Relaxed surfaces of V9Mn8Fe2 (R-3m)

Miller indices refer to the conventional cell with roughly a = 4.2 Å, c = 48.9 Å. A slab's termination, or an adsorbate's site, needn't be the most stable one. Unless it was free, the lattice is the bulk crystal's, which may come from another functional.

A (0001) slab (2 Fe, 8 Mn and 9 V atoms, net moment 6.1 μB), relaxed in r2SCAN with the first 9 atoms held:
19
Lattice="4.1729 0 0 -2.0865 3.6139 0 0 0 30.1129" pbc="T T F"
Mn 2.086 1.205 11.601
V 0 0 12.457
Mn 0 2.409 13.321
V 2.086 1.205 14.181
Mn 0 0 15.042
V 0 2.409 15.906
Mn 2.086 1.205 16.761
V 0 0 17.634
Mn 0 2.409 18.489
V 0 0 7.314
Mn 0 2.409 8.257
V 2.086 1.205 8.959
Mn 0 0 9.857
V 0 2.409 10.73
V 2.086 1.205 19.388
Mn 0 0 20.147
V 0 2.409 21.236
Fe 2.086 1.205 21.79
Fe 0 0 22.571

A (1 0 -1 19) slab (10 Fe, 40 Mn and 45 V atoms, net moment 39.8 μB), relaxed in r2SCAN:
95
Lattice="4.1729 0 0 -2.0865 28.1499 0 0 0 23.0182" pbc="T T F"
V 0 23.884 6.99
V 0 26.913 6.998
V 2.086 1.784 7.069
V 0 20.865 7.076
Mn 0 0.269 7.234
V 2.086 4.788 7.162
V 0 17.893 7.234
Mn 2.086 22.378 7.218
Mn 2.086 25.396 7.189
Mn 0 3.274 7.323
V 2.086 7.792 7.263
Mn 2.086 19.377 7.325
Mn 0 6.267 7.418
V 2.086 10.842 7.399
V 0 14.94 7.359
Mn 2.086 16.433 7.434
Mn 0 9.251 7.489
Fe 0 12.141 7.645
Fe 2.086 13.607 7.599
Mn 2.086 0.23 9.234
Mn 0 22.383 9.221
V 2.086 23.883 9.218
Mn 0 25.383 9.186
V 2.086 26.881 9.222
V 0 1.724 9.292
Mn 2.086 3.219 9.329
Mn 0 19.414 9.318
V 2.086 20.889 9.306
V 0 4.708 9.387
Mn 2.086 6.199 9.427
V 2.086 17.934 9.437
V 0 7.688 9.482
Mn 2.086 9.159 9.521
Fe 0 16.489 9.451
V 0 10.655 9.564
Mn 2.086 12.089 9.645
V 0 13.607 9.601
Fe 2.086 15.022 9.61
Mn 2.086 22.393 11.335
V 0 23.858 11.326
Mn 2.086 25.36 11.308
V 0 26.846 11.336
Mn 0 0.188 11.362
V 2.086 1.67 11.412
V 0 20.901 11.402
Mn 0 3.156 11.46
V 2.086 4.643 11.509
Fe 2.086 19.466 11.455
Mn 0 6.13 11.558
V 2.086 7.617 11.606
V 2.086 16.535 11.617
Fe 0 17.971 11.563
Mn 0 9.099 11.657
V 2.086 10.591 11.682
Mn 0 12.076 11.71
V 2.086 13.578 11.693
Mn 0 15.043 11.683
Fe 0 22.415 13.408
V 2.086 23.829 13.417
Mn 0 25.347 13.373
Mn 2.086 0.127 13.498
V 0 1.598 13.536
V 2.086 26.781 13.454
Mn 2.086 3.087 13.592
V 0 4.578 13.631
V 0 19.502 13.581
Fe 2.086 20.947 13.567
Mn 2.086 6.068 13.69
V 0 7.563 13.727
V 0 16.547 13.712
Mn 2.086 18.022 13.7
Mn 2.086 9.056 13.784
V 0 10.555 13.796
Mn 2.086 12.053 13.832
V 0 13.554 13.8
Mn 2.086 15.054 13.797
Fe 0 23.83 15.42
Fe 2.086 25.295 15.373
Mn 0 0.035 15.529
Mn 0 3.019 15.601
Mn 0 21.003 15.584
V 0 26.594 15.619
Mn 0 6.013 15.695
Mn 0 18.059 15.693
V 2.086 22.496 15.659
V 2.086 1.494 15.756
Mn 0 9.018 15.784
Mn 0 12.04 15.829
Mn 0 15.058 15.8
V 2.086 19.544 15.784
V 2.086 4.499 15.856
V 2.086 7.503 15.949
V 2.086 16.571 15.943
V 2.086 10.523 16.02
V 2.086 13.553 16.029

A (11-20) slab (10 Fe, 40 Mn and 45 V atoms, net moment 36.3 μB), relaxed in r2SCAN:
95
Lattice="7.2278 0 0 2.4093 16.3879 0 0 0 22.9059" pbc="T T F"
V 0 0 7.121
V 4.816 1.729 7.119
V 2.392 3.452 7.14
V 7.245 12.935 7.14
V 4.821 14.659 7.119
V 7.224 5.219 7.214
V 2.413 11.169 7.214
Mn 2.408 0.863 7.315
Mn 7.218 2.587 7.316
Mn 4.803 4.319 7.325
Mn 2.395 6.061 7.32
V 4.804 6.898 7.317
V 4.833 9.49 7.317
Mn 7.242 10.327 7.32
Mn 4.834 12.069 7.325
Mn 2.419 13.8 7.316
Mn 7.229 15.525 7.315
Fe 7.278 7.716 7.451
Fe 2.359 8.672 7.451
V 3.614 0 9.336
Mn 6.02 0.86 9.325
V 1.199 1.719 9.339
Mn 3.606 2.578 9.328
V 6.01 3.442 9.348
Mn 1.198 4.303 9.334
Mn 8.439 12.085 9.334
V 3.627 12.946 9.348
Mn 6.031 13.81 9.328
V 8.438 14.669 9.339
Mn 3.617 15.528 9.325
V 3.588 5.175 9.368
Mn 6.012 6.012 9.357
V 1.188 6.895 9.408
Fe 3.615 7.732 9.383
Fe 6.022 8.656 9.383
V 8.449 9.493 9.408
Mn 3.625 10.376 9.357
V 6.049 11.213 9.368
V 0 0 11.453
Mn 2.407 0.858 11.453
V 4.811 1.718 11.453
Mn 7.222 2.577 11.453
V 2.396 3.436 11.453
Mn 4.811 4.304 11.453
V 7.214 5.176 11.453
Mn 2.413 6.002 11.453
V 4.809 6.898 11.453
Fe 7.221 7.737 11.453
Fe 2.416 8.651 11.453
V 4.828 9.489 11.453
Mn 7.224 10.385 11.453
V 2.423 11.212 11.453
Mn 4.826 12.084 11.453
V 7.241 12.952 11.453
Mn 2.415 13.811 11.453
V 4.826 14.67 11.453
Mn 7.23 15.53 11.453
V 3.588 5.175 13.538
Mn 6.012 6.012 13.549
V 1.188 6.895 13.498
Fe 3.615 7.732 13.523
Fe 6.022 8.656 13.523
V 8.449 9.493 13.498
Mn 3.625 10.376 13.549
V 6.049 11.213 13.538
V 3.614 0 13.569
Mn 6.02 0.86 13.581
V 1.199 1.719 13.567
Mn 3.606 2.578 13.578
V 6.01 3.442 13.558
Mn 1.198 4.303 13.572
Mn 8.439 12.085 13.572
V 3.627 12.946 13.558
Mn 6.031 13.81 13.578
V 8.438 14.669 13.567
Mn 3.617 15.528 13.581
Fe 7.278 7.716 15.455
Fe 2.359 8.672 15.455
Mn 2.408 0.863 15.591
Mn 7.218 2.587 15.59
Mn 4.803 4.319 15.581
Mn 2.395 6.061 15.586
V 4.804 6.898 15.589
V 4.833 9.49 15.589
Mn 7.242 10.327 15.586
Mn 4.834 12.069 15.581
Mn 2.419 13.8 15.59
Mn 7.229 15.525 15.591
V 7.224 5.219 15.692
V 2.413 11.169 15.692
V 0 0 15.785
V 4.816 1.729 15.786
V 2.392 3.452 15.766
V 7.245 12.935 15.766
V 4.821 14.659 15.786

A (10-11) slab (6 Fe, 24 Mn and 27 V atoms, net moment 21.8 μB), relaxed in r2SCAN:
57
Lattice="4.1729 0 0 -2.0865 16.4321 0 0 0 25.183" pbc="T T F"
Mn 2.086 4.302 7.521
V 2.086 1.656 7.568
V 2.086 7.238 7.568
Mn 0 15.393 7.839
V 0 12.812 7.926
Mn 0 10.046 8.154
V 0 5.219 8.603
Fe 0 7.61 8.724
Mn 0 2.6 8.806
V 0 0.025 8.85
Mn 2.086 13.837 9.134
V 2.086 11.219 9.233
Fe 2.086 8.734 9.602
Mn 2.086 6.088 9.792
V 2.086 3.55 9.933
Mn 2.086 0.959 10.055
V 0 14.809 10.251
Mn 0 12.214 10.381
V 0 9.628 10.691
V 0 7.04 11.009
Mn 0 4.467 11.119
V 0 1.898 11.259
Mn 2.086 15.762 11.411
V 2.086 13.172 11.579
Mn 2.086 10.625 11.743
Fe 2.086 7.978 12.063
V 2.086 5.423 12.273
Mn 2.086 2.834 12.434
V 2.086 0.265 12.591
Mn 0 14.128 12.749
V 0 11.539 12.91
Fe 0 8.984 13.12
Mn 0 6.337 13.44
V 0 3.79 13.604
Mn 0 1.199 13.771
V 2.086 15.064 13.924
Mn 2.086 12.495 14.064
V 2.086 9.922 14.174
V 2.086 7.334 14.492
Mn 2.086 4.748 14.802
V 2.086 2.153 14.932
Mn 0 16.003 15.128
V 0 13.412 15.25
Mn 0 10.874 15.391
Fe 0 8.228 15.581
Mn 0 3.125 16.049
V 0 5.743 15.95
V 0 0.505 16.333
Mn 2.086 14.362 16.377
Fe 2.086 9.352 16.459
V 2.086 11.743 16.58
Mn 2.086 6.916 17.029
Mn 2.086 1.568 17.344
V 2.086 4.15 17.257
V 0 9.724 17.615
V 0 15.306 17.615
Mn 0 12.66 17.662
